Relaxed structures from a DFT study of In on Ir's site at the 1/2⟨110⟩ 60° dislocation in Ir (Fm-3m)

They can include metastable forms and reference structures, such as a clean host or a free molecule. Learned potentials proposed many of the starting structures, and made any amorphous part.

The defect in the dipole's cell (InIr629), relaxed in PBEsol with the first 429 atoms held:
630
Lattice="41.2196 0 -0.6772 1.2199 26.5685 0.7014 0 0 8.1259" pbc="T T T"
Ir 34.02 0.874 -0.262
Ir 29.19 1.041 -0.292
Ir 24.336 1.26 -0.314
Ir 38.848 0.854 -0.192
Ir 35.643 3.057 -0.193
Ir 30.854 3.17 -0.224
Ir 26.027 3.374 -0.24
Ir 32.51 5.323 -0.163
Ir 27.737 5.492 -0.171
Ir 22.82 5.698 -0.175
Ir 40.429 3.069 -0.131
Ir 37.247 5.254 -0.142
Ir 34.148 7.5 -0.118
Ir 38.822 7.468 -0.115
Ir 29.502 7.641 -0.119
Ir 24.94 7.872 -0.109
Ir 20.484 8.04 -0.073
Ir 35.735 9.694 -0.085
Ir 40.367 9.702 -0.11
Ir 31.114 9.81 -0.072
Ir 26.536 10.019 -0.053
Ir 37.292 11.902 -0.063
Ir 38.824 14.131 -0.053
Ir 40.341 16.377 -0.074
Ir 41.806 18.627 -0.056
Ir 16.011 7.983 0.024
Ir 32.693 11.983 -0.032
Ir 28.119 12.183 -0.007
Ir 34.266 14.157 0.003
Ir 29.71 14.351 0.036
Ir 35.823 16.353 0.028
Ir 31.289 16.51 0.081
Ir 37.31 18.581 0.092
Ir 32.864 18.65 0.14
Ir 28.342 18.902 0.157
Ir 35.217 20.875 0.216
Ir 30.177 21.048 0.21
Ir 11.497 7.925 0.259
Ir 40.238 20.882 0.269
Ir 36.831 23.016 0.337
Ir 31.897 23.159 0.285
Ir 27.056 23.379 0.269
Ir 28.732 25.497 0.338
Ir 8.376 9.992 0.387
Ir 5.27 12.09 0.448
Ir 6.76 14.384 0.36
Ir 3.665 16.476 0.445
Ir 38.463 25.213 0.425
Ir 33.594 25.281 0.363
Ir 2.274 7.549 0.544
Ir 6.922 7.704 0.468
Ir 3.773 9.811 0.503
Ir 2.172 14.21 0.516
Ir 41.779 23.073 0.463
Ir 2.463 0.949 0.604
Ir 3.997 3.19 0.607
Ir 0.762 5.301 0.563
Ir 5.506 5.436 0.586
Ir 0.671 11.952 0.553
Ir 7.292 1.122 0.678
Ir 8.803 3.365 0.669
Ir 10.305 5.602 0.677
Ir 13.699 3.519 0.879
Ir 21.9 1.357 1.022
Ir 18.641 3.585 1.041
Ir 36.431 0.846 1.119
Ir 31.609 0.943 1.074
Ir 26.766 1.15 1.052
Ir 33.252 3.097 1.143
Ir 28.447 3.265 1.122
Ir 23.597 3.489 1.104
Ir 15.245 5.711 1.092
Ir 38.034 3.048 1.187
Ir 34.88 5.274 1.2
Ir 39.614 5.263 1.228
Ir 30.131 5.398 1.186
Ir 25.317 5.599 1.183
Ir 20.22 5.746 1.175
Ir 36.484 7.469 1.239
Ir 41.159 7.496 1.235
Ir 31.819 7.558 1.235
Ir 27.206 7.746 1.238
Ir 18.258 8.008 1.315
Ir 22.705 7.995 1.259
Ir 33.421 9.737 1.276
Ir 38.051 9.682 1.26
Ir 28.818 9.905 1.289
Ir 24.265 10.141 1.319
Ir 34.992 11.925 1.309
Ir 39.591 11.913 1.266
Ir 30.401 12.073 1.334
Ir 36.546 14.123 1.334
Ir 41.104 14.159 1.255
Ir 38.084 16.353 1.338
Ir 3.972 20.985 1.343
Ir 2.131 25.277 1.271
Ir 25.842 12.299 1.363
Ir 31.987 14.239 1.375
Ir 27.432 14.466 1.405
Ir 33.558 16.403 1.414
Ir 39.549 18.618 1.397
Ir 5.482 23.209 1.39
Ir 6.988 25.452 1.382
Ir 13.752 7.978 1.495
Ir 29.015 16.632 1.451
Ir 35.088 18.574 1.476
Ir 30.62 18.785 1.506
Ir 32.638 20.94 1.566
Ir 37.769 20.859 1.583
Ir 27.77 21.151 1.564
Ir 29.471 23.274 1.63
Ir 9.222 7.81 1.74
Ir 10.664 10.097 1.656
Ir 7.565 12.187 1.735
Ir 5.95 16.577 1.71
Ir 39.316 23.04 1.737
Ir 34.341 23.053 1.656
Ir 36.027 25.218 1.743
Ir 31.159 25.386 1.703
Ir 26.309 25.604 1.682
Ir 6.079 9.893 1.807
Ir 4.466 14.286 1.794
Ir 40.907 25.24 1.843
Ir 0.049 0.886 1.904
Ir 1.602 3.119 1.934
Ir 3.131 5.362 1.928
Ir 4.603 7.618 1.871
Ir 1.461 9.747 1.895
Ir 2.972 12.011 1.86
Ir 1.386 16.41 1.887
Ir 2.84 18.652 1.851
Ir 4.875 1.031 1.997
Ir 6.399 3.274 1.99
Ir 7.892 5.521 1.958
Ir 11.224 3.461 2.081
Ir 16.165 3.555 2.34
Ir 12.782 5.647 2.277
Ir 34.02 0.874 2.447
Ir 29.19 1.041 2.416
Ir 24.336 1.26 2.395
Ir 21.138 3.581 2.435
Ir 1.477 20.935 2.418
Ir 38.848 0.854 2.517
Ir 35.643 3.057 2.515
Ir 30.854 3.17 2.485
Ir 26.027 3.374 2.469
Ir 32.51 5.323 2.546
Ir 27.737 5.492 2.538
Ir 17.706 5.741 2.507
Ir 22.82 5.698 2.534
Ir 40.429 3.069 2.577
Ir 37.247 5.254 2.567
Ir 34.148 7.5 2.59
Ir 38.822 7.468 2.594
Ir 29.502 7.641 2.589
Ir 24.94 7.872 2.6
Ir 20.484 8.04 2.636
Ir 35.735 9.694 2.624
Ir 40.367 9.702 2.598
Ir 31.114 9.81 2.636
Ir 37.292 11.902 2.645
Ir 40.341 16.377 2.635
Ir 16.011 7.983 2.732
Ir 26.536 10.019 2.656
Ir 32.693 11.983 2.677
Ir 28.119 12.183 2.702
Ir 38.824 14.131 2.655
Ir 34.266 14.157 2.712
Ir 29.71 14.351 2.745
Ir 35.823 16.353 2.737
Ir 41.806 18.627 2.653
Ir 3.046 23.114 2.665
Ir 4.559 25.355 2.693
Ir 31.289 16.51 2.79
Ir 37.31 18.581 2.8
Ir 32.864 18.65 2.849
Ir 28.342 18.902 2.866
Ir 35.217 20.875 2.925
Ir 30.177 21.048 2.919
Ir 11.497 7.925 2.968
Ir 40.238 20.882 2.977
Ir 36.831 23.016 3.045
Ir 31.897 23.159 2.993
Ir 27.056 23.379 2.977
Ir 28.732 25.497 3.046
Ir 8.376 9.992 3.096
Ir 6.76 14.384 3.069
Ir 5.106 18.754 3.079
Ir 38.463 25.213 3.134
Ir 33.594 25.281 3.072
Ir 6.922 7.704 3.177
Ir 3.773 9.811 3.212
Ir 5.27 12.09 3.156
Ir 2.172 14.21 3.225
Ir 3.665 16.476 3.154
Ir 41.779 23.073 3.171
Ir 2.463 0.949 3.312
Ir 3.997 3.19 3.316
Ir 0.762 5.301 3.272
Ir 5.506 5.436 3.295
Ir 2.274 7.549 3.253
Ir 0.671 11.952 3.262
Ir 7.292 1.122 3.386
Ir 8.803 3.365 3.377
Ir 10.305 5.602 3.386
Ir 13.699 3.519 3.587
Ir 21.9 1.357 3.731
Ir 18.641 3.585 3.749
Ir 36.431 0.846 3.828
Ir 31.609 0.943 3.783
Ir 26.766 1.15 3.761
Ir 28.447 3.265 3.831
Ir 23.597 3.489 3.813
Ir 15.245 5.711 3.801
Ir 38.034 3.048 3.895
Ir 33.252 3.097 3.852
Ir 34.88 5.274 3.908
Ir 39.614 5.263 3.937
Ir 30.131 5.398 3.894
Ir 25.317 5.599 3.892
Ir 20.22 5.746 3.883
Ir 36.484 7.469 3.947
Ir 41.159 7.496 3.944
Ir 31.819 7.558 3.943
Ir 27.206 7.746 3.947
Ir 18.258 8.008 4.023
Ir 22.705 7.995 3.968
Ir 33.421 9.737 3.985
Ir 38.051 9.682 3.968
Ir 28.818 9.905 3.998
Ir 24.265 10.141 4.028
Ir 34.992 11.925 4.018
Ir 39.591 11.913 3.974
Ir 30.401 12.073 4.043
Ir 36.546 14.123 4.043
Ir 41.104 14.159 3.963
Ir 38.084 16.353 4.047
Ir 2.131 25.277 3.98
Ir 25.842 12.299 4.071
Ir 31.987 14.239 4.084
Ir 27.432 14.466 4.114
Ir 33.558 16.403 4.122
Ir 39.549 18.618 4.106
Ir 3.972 20.985 4.051
Ir 5.482 23.209 4.098
Ir 6.988 25.452 4.091
Ir 13.752 7.978 4.203
Ir 29.015 16.632 4.16
Ir 35.088 18.574 4.184
Ir 30.62 18.785 4.215
Ir 32.638 20.94 4.275
Ir 37.769 20.859 4.292
Ir 27.77 21.151 4.273
Ir 29.471 23.274 4.339
Ir 9.222 7.81 4.449
Ir 10.664 10.097 4.365
Ir 7.565 12.187 4.444
Ir 5.95 16.577 4.419
Ir 39.316 23.04 4.446
Ir 34.341 23.053 4.365
Ir 31.159 25.386 4.411
Ir 26.309 25.604 4.39
Ir 6.079 9.893 4.516
Ir 4.466 14.286 4.503
Ir 36.027 25.218 4.452
Ir 0.049 0.886 4.613
Ir 1.602 3.119 4.642
Ir 3.131 5.362 4.637
Ir 4.603 7.618 4.579
Ir 1.461 9.747 4.604
Ir 2.972 12.011 4.569
Ir 1.386 16.41 4.595
Ir 2.84 18.652 4.56
Ir 40.907 25.24 4.552
Ir 4.875 1.031 4.705
Ir 6.399 3.274 4.699
Ir 7.892 5.521 4.667
Ir 11.224 3.461 4.79
Ir 16.165 3.555 5.048
Ir 12.782 5.647 4.985
Ir 29.19 1.041 5.125
Ir 24.336 1.26 5.103
Ir 21.138 3.581 5.144
Ir 1.477 20.935 5.127
Ir 34.02 0.874 5.156
Ir 38.848 0.854 5.226
Ir 35.643 3.057 5.224
Ir 30.854 3.17 5.194
Ir 26.027 3.374 5.178
Ir 27.737 5.492 5.246
Ir 17.706 5.741 5.216
Ir 22.82 5.698 5.243
Ir 40.429 3.069 5.286
Ir 32.51 5.323 5.254
Ir 37.247 5.254 5.275
Ir 34.148 7.5 5.299
Ir 38.822 7.468 5.302
Ir 29.502 7.641 5.298
Ir 24.94 7.872 5.308
Ir 20.484 8.04 5.344
Ir 35.735 9.694 5.333
Ir 40.367 9.702 5.307
Ir 31.114 9.81 5.345
Ir 40.341 16.377 5.343
Ir 16.011 7.983 5.441
Ir 26.536 10.019 5.365
Ir 37.292 11.902 5.354
Ir 32.693 11.983 5.385
Ir 28.119 12.183 5.411
Ir 38.824 14.131 5.364
Ir 34.266 14.157 5.42
Ir 35.823 16.353 5.446
Ir 41.806 18.627 5.361
Ir 3.046 23.114 5.374
Ir 4.559 25.355 5.402
Ir 29.71 14.351 5.454
Ir 31.289 16.51 5.499
Ir 37.31 18.581 5.509
Ir 32.864 18.65 5.557
Ir 28.342 18.902 5.574
Ir 35.217 20.875 5.634
Ir 30.177 21.048 5.628
Ir 11.497 7.925 5.676
Ir 40.238 20.882 5.686
Ir 31.897 23.159 5.702
Ir 27.056 23.379 5.686
Ir 8.376 9.992 5.804
Ir 6.76 14.384 5.778
Ir 5.106 18.754 5.788
Ir 36.831 23.016 5.754
Ir 38.463 25.213 5.842
Ir 33.594 25.281 5.78
Ir 28.732 25.497 5.755
Ir 6.922 7.704 5.885
Ir 3.773 9.811 5.921
Ir 5.27 12.09 5.865
Ir 2.172 14.21 5.933
Ir 3.665 16.476 5.862
Ir 41.779 23.073 5.88
Ir 2.463 0.949 6.021
Ir 3.997 3.19 6.024
Ir 0.762 5.301 5.981
Ir 5.506 5.436 6.003
Ir 2.274 7.549 5.961
Ir 0.671 11.952 5.971
Ir 7.292 1.122 6.095
Ir 8.803 3.365 6.086
Ir 10.305 5.602 6.094
Ir 13.699 3.519 6.296
Ir 21.9 1.357 6.439
Ir 36.431 0.846 6.537
Ir 31.609 0.943 6.492
Ir 26.766 1.15 6.47
Ir 28.447 3.265 6.539
Ir 23.597 3.489 6.521
Ir 18.641 3.585 6.458
Ir 15.245 5.711 6.509
Ir 38.034 3.048 6.604
Ir 33.252 3.097 6.561
Ir 34.88 5.274 6.617
Ir 39.614 5.263 6.645
Ir 30.131 5.398 6.603
Ir 25.317 5.599 6.6
Ir 20.22 5.746 6.592
Ir 36.484 7.469 6.656
Ir 41.159 7.496 6.652
Ir 31.819 7.558 6.652
Ir 27.206 7.746 6.655
Ir 18.258 8.008 6.732
Ir 22.705 7.995 6.677
Ir 33.421 9.737 6.694
Ir 38.051 9.682 6.677
Ir 28.818 9.905 6.707
Ir 24.265 10.141 6.737
Ir 34.992 11.925 6.726
Ir 39.591 11.913 6.683
Ir 41.104 14.159 6.672
Ir 2.131 25.277 6.689
Ir 30.401 12.073 6.752
Ir 25.842 12.299 6.78
Ir 36.546 14.123 6.752
Ir 31.987 14.239 6.792
Ir 27.432 14.466 6.823
Ir 33.558 16.403 6.831
Ir 38.084 16.353 6.755
Ir 39.549 18.618 6.814
Ir 3.972 20.985 6.76
Ir 5.482 23.209 6.807
Ir 6.988 25.452 6.799
Ir 13.752 7.978 6.912
Ir 29.015 16.632 6.869
Ir 35.088 18.574 6.893
Ir 30.62 18.785 6.923
Ir 32.638 20.94 6.983
Ir 37.769 20.859 7.001
Ir 27.77 21.151 6.981
Ir 29.471 23.274 7.048
Ir 10.664 10.097 7.074
Ir 5.95 16.577 7.128
Ir 34.341 23.053 7.074
Ir 31.159 25.386 7.12
Ir 26.309 25.604 7.099
Ir 9.222 7.81 7.158
Ir 6.079 9.893 7.224
Ir 7.565 12.187 7.153
Ir 4.466 14.286 7.211
Ir 39.316 23.04 7.155
Ir 36.027 25.218 7.16
Ir 0.049 0.886 7.322
Ir 3.131 5.362 7.346
Ir 4.603 7.618 7.288
Ir 1.461 9.747 7.313
Ir 2.972 12.011 7.277
Ir 1.386 16.41 7.304
Ir 2.84 18.652 7.269
Ir 40.907 25.24 7.261
Ir 4.875 1.031 7.414
Ir 1.602 3.119 7.351
Ir 6.399 3.274 7.407
Ir 7.892 5.521 7.376
Ir 11.224 3.461 7.498
Ir 12.782 5.647 7.694
Ir 16.165 3.555 7.757
Ir 1.477 20.935 7.836
Ir 21.138 3.581 7.852
Ir 17.706 5.741 7.925
Ir 3.046 23.114 8.083
Ir 4.559 25.355 8.11
Ir 5.106 18.754 8.497
Ir 21.998 10.229 -0.011
Ir 23.565 12.402 0.024
Ir 17.476 10.241 0.074
Ir 19.004 12.49 0.07
Ir 25.147 14.569 0.064
Ir 15.951 14.68 0.139
Ir 20.557 14.692 0.09
Ir 26.728 16.739 0.107
Ir 22.124 16.884 0.119
Ir 12.945 10.177 0.213
Ir 14.443 12.43 0.158
Ir 11.35 14.569 0.23
Ir 23.711 19.074 0.158
Ir 25.387 21.24 0.206
Ir 9.858 12.286 0.304
Ir 23.894 25.696 0.314
Ir 12.143 1.307 0.774
Ir 17.029 1.388 0.949
Ir 19.734 10.257 1.377
Ir 21.286 12.465 1.398
Ir 22.852 14.648 1.431
Ir 15.215 10.217 1.49
Ir 16.725 12.46 1.461
Ir 13.65 14.634 1.534
Ir 18.257 14.686 1.457
Ir 24.431 16.826 1.468
Ir 15.172 16.896 1.519
Ir 19.807 16.919 1.477
Ir 12.018 19.035 1.531
Ir 26.04 19 1.512
Ir 16.708 19.129 1.48
Ir 21.403 19.121 1.504
Ir 8.784 21.142 1.481
Ir 13.533 21.288 1.503
Ir 18.268 21.349 1.538
Ir 10.289 23.389 1.457
Ir 15.07 23.542 1.508
Ir 11.817 25.633 1.455
Ir 12.152 12.37 1.579
Ir 9.052 14.483 1.645
Ir 10.54 16.765 1.584
Ir 7.395 18.868 1.626
Ir 23.014 21.309 1.554
Ir 24.654 23.469 1.613
Ir 19.869 23.56 1.58
Ir 16.653 25.749 1.566
Ir 21.485 25.751 1.647
Ir 9.718 1.219 2.072
Ir 14.583 1.355 2.225
Ir 19.471 1.4 2.348
Ir 21.997 10.229 2.698
Ir 23.565 12.402 2.733
Ir 17.475 10.243 2.782
Ir 19.007 12.476 2.778
Ir 25.147 14.569 2.772
Ir 15.952 14.674 2.846
Ir 20.552 14.694 2.799
Ir 26.728 16.74 2.816
Ir 17.499 16.875 2.824
Ir 22.12 16.889 2.828
Ir 19.092 19.143 2.84
Ir 6.394 21.055 2.807
Ir 11.163 21.221 2.849
Ir 15.888 21.379 2.848
Ir 7.886 23.302 2.78
Ir 12.685 23.466 2.838
Ir 9.406 25.545 2.773
Ir 12.944 10.176 2.922
Ir 14.444 12.425 2.865
Ir 11.346 14.568 2.938
Ir 12.85 16.835 2.895
Ir 9.703 18.96 2.924
Ir 14.327 19.091 2.853
Ir 23.723 19.074 2.868
Ir 25.384 21.241 2.915
Ir 20.646 21.347 2.898
Ir 17.475 23.562 2.904
Ir 14.229 25.709 2.857
Ir 9.858 12.285 3.013
Ir 8.242 16.679 2.994
Ir 22.264 23.532 2.952
Ir 23.895 25.697 3.022
Ir 19.071 25.768 2.969
Ir 12.144 1.306 3.484
Ir 17.029 1.387 3.657
Ir 19.734 10.257 4.087
Ir 21.285 12.468 4.106
Ir 22.852 14.648 4.139
Ir 15.216 10.217 4.198
Ir 16.726 12.464 4.17
Ir 13.642 14.617 4.243
Ir 18.252 14.697 4.174
Ir 15.145 16.846 4.222
Ir 24.429 16.826 4.177
Ir 19.796 16.926 4.19
Ir 12.03 19.034 4.243
Ir 26.039 19 4.222
In 16.71 19.14 4.216
Ir 21.39 19.123 4.219
Ir 8.787 21.142 4.19
Ir 13.543 21.282 4.214
Ir 18.31 21.4 4.242
Ir 10.288 23.389 4.165
Ir 15.078 23.532 4.222
Ir 11.818 25.631 4.163
Ir 12.155 12.374 4.287
Ir 10.543 16.768 4.293
Ir 7.396 18.868 4.335
Ir 23.01 21.307 4.263
Ir 24.654 23.469 4.322
Ir 19.885 23.576 4.291
Ir 16.652 25.746 4.274
Ir 9.053 14.483 4.354
Ir 21.481 25.748 4.356
Ir 9.718 1.219 4.78
Ir 14.583 1.355 4.934
Ir 19.471 1.4 5.056
Ir 21.998 10.229 5.406
Ir 23.565 12.402 5.441
Ir 17.475 10.243 5.491
Ir 19.007 12.476 5.485
Ir 25.147 14.569 5.481
Ir 20.551 14.694 5.507
Ir 26.729 16.74 5.524
Ir 22.119 16.888 5.536
Ir 6.394 21.055 5.516
Ir 7.886 23.302 5.489
Ir 12.685 23.466 5.546
Ir 9.406 25.545 5.481
Ir 12.945 10.176 5.63
Ir 14.444 12.425 5.577
Ir 11.347 14.567 5.649
Ir 15.952 14.674 5.558
Ir 12.851 16.836 5.606
Ir 17.496 16.877 5.572
Ir 9.703 18.96 5.631
Ir 14.326 19.091 5.602
Ir 19.09 19.145 5.592
Ir 23.723 19.073 5.575
Ir 11.164 21.22 5.557
Ir 25.384 21.241 5.624
Ir 20.645 21.348 5.609
Ir 15.889 21.38 5.601
Ir 17.476 23.562 5.614
Ir 14.229 25.708 5.564
Ir 9.857 12.285 5.722
Ir 8.242 16.679 5.703
Ir 22.264 23.532 5.664
Ir 23.895 25.697 5.731
Ir 19.071 25.767 5.68
Ir 12.144 1.307 6.193
Ir 17.029 1.388 6.366
Ir 19.733 10.257 6.798
Ir 21.286 12.465 6.814
Ir 22.852 14.648 6.846
Ir 15.215 10.217 6.907
Ir 16.726 12.459 6.879
Ir 13.65 14.633 6.95
Ir 18.256 14.685 6.886
Ir 24.431 16.826 6.884
Ir 15.173 16.896 6.923
Ir 19.805 16.919 6.901
Ir 26.039 19 6.932
Ir 21.402 19.122 6.932
Ir 8.783 21.143 6.898
Ir 13.533 21.289 6.926
Ir 18.268 21.349 6.942
Ir 10.289 23.389 6.873
Ir 15.072 23.542 6.936
Ir 11.817 25.633 6.871
Ir 12.152 12.37 6.997
Ir 10.541 16.765 7.002
Ir 7.396 18.868 7.045
Ir 12.019 19.034 6.958
Ir 16.706 19.133 6.955
Ir 23.014 21.309 6.972
Ir 24.654 23.469 7.031
Ir 19.869 23.56 6.997
Ir 16.653 25.75 6.983
Ir 9.053 14.483 7.063
Ir 21.485 25.751 7.066
Ir 9.717 1.218 7.489
Ir 14.58 1.357 7.642
Ir 19.469 1.398 7.765
Ir 6.394 21.056 8.225
Ir 7.886 23.302 8.198
Ir 9.405 25.545 8.19
Ir 12.855 16.837 8.314
Ir 17.488 16.916 8.264
Ir 9.716 18.961 8.339
Ir 14.366 19.095 8.289
Ir 19.05 19.141 8.28
Ir 11.159 21.225 8.266
Ir 15.902 21.338 8.288
Ir 20.641 21.345 8.317
Ir 12.679 23.469 8.254
Ir 17.476 23.557 8.322
Ir 14.236 25.697 8.275
Ir 8.24 16.68 8.411
Ir 22.259 23.53 8.371
Ir 19.07 25.763 8.387

The defect in the perfect supercell (InIr242), relaxed in PBEsol with the first 39 atoms held:
243
Lattice="21.1117 0 1.3543 11.7287 19.9043 1.3543 0 0 8.1259" pbc="T T T"
Ir 7.037 6.635 1.354
Ir 8.601 8.846 1.354
Ir 7.819 4.423 2.709
Ir 9.383 6.635 2.709
Ir 6.255 8.846 2.709
Ir 10.947 8.846 2.709
Ir 17.202 11.058 2.709
Ir 21.894 11.058 2.709
Ir 18.766 13.27 2.709
Ir 20.33 15.481 2.709
Ir 7.037 6.635 4.063
Ir 8.601 8.846 4.063
Ir 19.548 11.058 4.063
Ir 24.239 11.058 4.063
Ir 21.112 13.27 4.063
Ir 7.819 4.423 5.417
Ir 9.383 6.635 5.417
Ir 6.255 8.846 5.417
Ir 10.947 8.846 5.417
Ir 17.202 11.058 5.417
Ir 21.894 11.058 5.417
Ir 18.766 13.27 5.417
Ir 20.33 15.481 5.417
Ir 7.037 6.635 6.772
Ir 8.601 8.846 6.772
Ir 19.548 11.058 6.772
Ir 24.239 11.058 6.772
Ir 21.112 13.27 6.772
Ir 7.819 4.423 8.126
Ir 9.383 6.635 8.126
Ir 6.255 8.846 8.126
Ir 10.947 8.846 8.126
Ir 17.202 11.058 8.126
Ir 21.894 11.058 8.126
Ir 18.766 13.27 8.126
Ir 20.33 15.481 8.126
Ir 19.548 11.058 9.48
Ir 24.239 11.058 9.48
Ir 21.112 13.27 9.48
Ir 0.048 0.001 0.021
Ir 2.366 0 1.36
Ir 7.038 -0.001 1.355
Ir 11.72 -0.001 1.354
Ir 16.371 -0.001 1.375
Ir 3.916 2.215 1.354
Ir 8.601 2.211 1.354
Ir 13.29 2.212 1.354
Ir 17.968 2.255 1.376
Ir 5.475 4.425 1.354
Ir 10.165 4.424 1.355
Ir 14.855 4.426 1.354
Ir 11.728 6.635 1.355
Ir 16.417 6.643 1.353
Ir 13.293 8.845 1.353
Ir 10.165 11.055 1.355
Ir 14.856 11.06 1.353
Ir 11.731 13.261 1.354
Ir 13.294 15.479 1.354
Ir 0.004 -0.001 2.71
Ir 4.686 0 2.709
Ir 9.38 0 2.71
Ir 14.054 0 2.715
Ir 18.767 0.001 2.735
Ir 1.566 2.213 2.708
Ir 6.259 2.212 2.708
Ir 10.942 2.213 2.708
Ir 15.634 2.214 2.712
Ir 20.326 2.206 2.702
Ir 3.128 4.424 2.709
Ir 12.509 4.424 2.708
Ir 17.194 4.443 2.715
Ir 21.895 4.425 2.708
Ir 4.692 6.635 2.709
Ir 14.072 6.638 2.708
Ir 18.767 6.641 2.708
Ir 23.459 6.636 2.709
Ir 15.637 8.849 2.709
Ir 20.33 8.848 2.709
Ir 25.021 8.846 2.709
Ir 7.818 11.055 2.709
Ir 12.512 11.055 2.71
Ir 26.583 11.056 2.708
Ir 9.381 13.262 2.708
Ir 14.076 13.266 2.708
Ir 23.456 13.268 2.709
Ir 28.149 13.263 2.711
Ir 10.953 15.462 2.714
Ir 15.64 15.481 2.708
Ir 25.016 15.478 2.71
Ir 29.711 15.473 2.71
Ir 31.291 17.647 2.729
Ir 12.514 17.689 2.712
Ir 17.206 17.692 2.708
Ir 21.892 17.692 2.71
Ir 26.578 17.689 2.71
Ir 2.366 0 4.057
Ir 7.04 0 4.062
Ir 11.734 0 4.062
Ir 16.416 0.001 4.062
Ir 3.916 2.215 4.062
Ir 8.601 2.213 4.063
Ir 13.286 2.217 4.062
Ir 17.981 2.215 4.064
Ir 5.475 4.424 4.063
Ir 10.165 4.425 4.063
Ir 14.848 4.427 4.063
Ir 19.548 4.425 4.062
Ir 11.728 6.636 4.063
Ir 16.422 6.63 4.063
Ir 21.112 6.636 4.063
Ir 13.291 8.847 4.063
Ir 22.676 8.848 4.063
Ir 17.982 8.85 4.063
Ir 10.167 11.054 4.063
Ir 14.858 11.057 4.063
Ir 11.727 13.274 4.063
Ir 16.421 13.268 4.063
Ir 25.802 13.267 4.064
Ir 13.301 15.477 4.063
Ir 17.984 15.48 4.063
Ir 22.674 15.481 4.063
Ir 27.365 15.478 4.062
Ir 14.863 17.687 4.064
Ir 19.548 17.691 4.063
Ir 24.233 17.689 4.064
Ir 28.934 17.697 4.058
Ir 0.049 0.001 5.397
Ir 4.7 0.001 5.418
Ir 9.382 0 5.417
Ir 14.054 0 5.412
Ir 18.764 -0.001 5.391
Ir 1.57 2.215 5.416
Ir 6.257 2.212 5.417
Ir 10.943 2.212 5.418
Ir 15.634 2.215 5.414
Ir 20.326 2.207 5.423
Ir 3.133 4.426 5.416
Ir 12.509 4.423 5.418
Ir 17.196 4.442 5.412
Ir 21.895 4.426 5.418
Ir 4.693 6.637 5.417
Ir 14.073 6.638 5.418
Ir 18.768 6.642 5.418
Ir 23.459 6.637 5.416
Ir 15.637 8.849 5.416
Ir 20.33 8.849 5.417
Ir 25.021 8.846 5.417
Ir 7.819 11.056 5.417
Ir 12.511 11.055 5.417
Ir 26.584 11.056 5.418
Ir 9.382 13.263 5.418
Ir 14.077 13.266 5.418
Ir 23.457 13.269 5.417
Ir 28.149 13.268 5.418
Ir 10.954 15.462 5.412
Ir 15.64 15.48 5.418
Ir 25.021 15.48 5.418
Ir 29.712 15.479 5.418
Ir 12.515 17.69 5.414
Ir 17.206 17.692 5.418
Ir 21.889 17.693 5.418
Ir 26.583 17.691 5.418
Ir 31.279 17.689 5.417
Ir 2.355 0.001 6.772
Ir 7.037 0 6.772
Ir 11.721 0 6.773
Ir 16.372 -0.001 6.751
Ir 3.912 2.213 6.771
Ir 8.601 2.211 6.771
Ir 13.29 2.212 6.771
Ir 17.97 2.257 6.751
Ir 5.475 4.425 6.771
Ir 10.163 4.423 6.771
Ir 14.854 4.425 6.772
Ir 19.55 4.431 6.77
Ir 11.728 6.635 6.771
Ir 16.418 6.643 6.772
Ir 21.112 6.641 6.77
Ir 13.293 8.845 6.773
Ir 17.984 8.849 6.771
Ir 22.677 8.848 6.772
Ir 10.165 11.056 6.772
Ir 14.856 11.06 6.773
Ir 11.731 13.262 6.773
Ir 16.421 13.269 6.771
Ir 25.802 13.268 6.771
Ir 13.294 15.479 6.772
Ir 17.984 15.48 6.771
Ir 22.674 15.48 6.772
Ir 27.365 15.479 6.772
Ir 14.858 17.692 6.772
Ir 19.548 17.693 6.772
Ir 24.233 17.689 6.772
Ir 28.934 17.698 6.779
Ir 4.699 0 8.125
Ir 9.383 0 8.125
Ir 14.065 -0.001 8.126
In 18.766 0 8.126
Ir 1.57 2.216 8.126
Ir 6.257 2.213 8.125
Ir 10.946 2.213 8.126
Ir 15.643 2.209 8.125
Ir 20.36 2.256 8.124
Ir 3.133 4.426 8.127
Ir 12.509 4.424 8.126
Ir 17.201 4.432 8.126
Ir 21.906 4.442 8.126
Ir 4.693 6.637 8.126
Ir 14.073 6.635 8.126
Ir 18.766 6.639 8.126
Ir 23.456 6.633 8.125
Ir 15.638 8.848 8.126
Ir 20.33 8.848 8.126
Ir 25.021 8.847 8.126
Ir 7.818 11.056 8.127
Ir 12.511 11.056 8.126
Ir 26.586 11.057 8.126
Ir 9.383 13.266 8.126
Ir 14.076 13.269 8.126
Ir 23.456 13.267 8.126
Ir 28.148 13.263 8.125
Ir 10.948 15.473 8.126
Ir 15.64 15.48 8.127
Ir 25.016 15.478 8.125
Ir 29.711 15.474 8.125
Ir 31.292 17.649 8.105
Ir 12.506 17.696 8.127
Ir 17.203 17.692 8.126
Ir 21.891 17.692 8.127
Ir 26.579 17.688 8.126
Ir 19.549 4.431 9.481
Ir 21.112 6.641 9.482
Ir 17.984 8.848 9.48
Ir 22.675 8.847 9.48
Ir 16.421 13.269 9.481
Ir 25.804 13.271 9.481
Ir 17.986 15.481 9.481
Ir 22.674 15.479 9.481
Ir 27.354 15.462 9.48
Ir 28.9 17.649 9.482
Ir 14.858 17.692 9.481
Ir 19.548 17.693 9.481
Ir 24.237 17.691 9.48
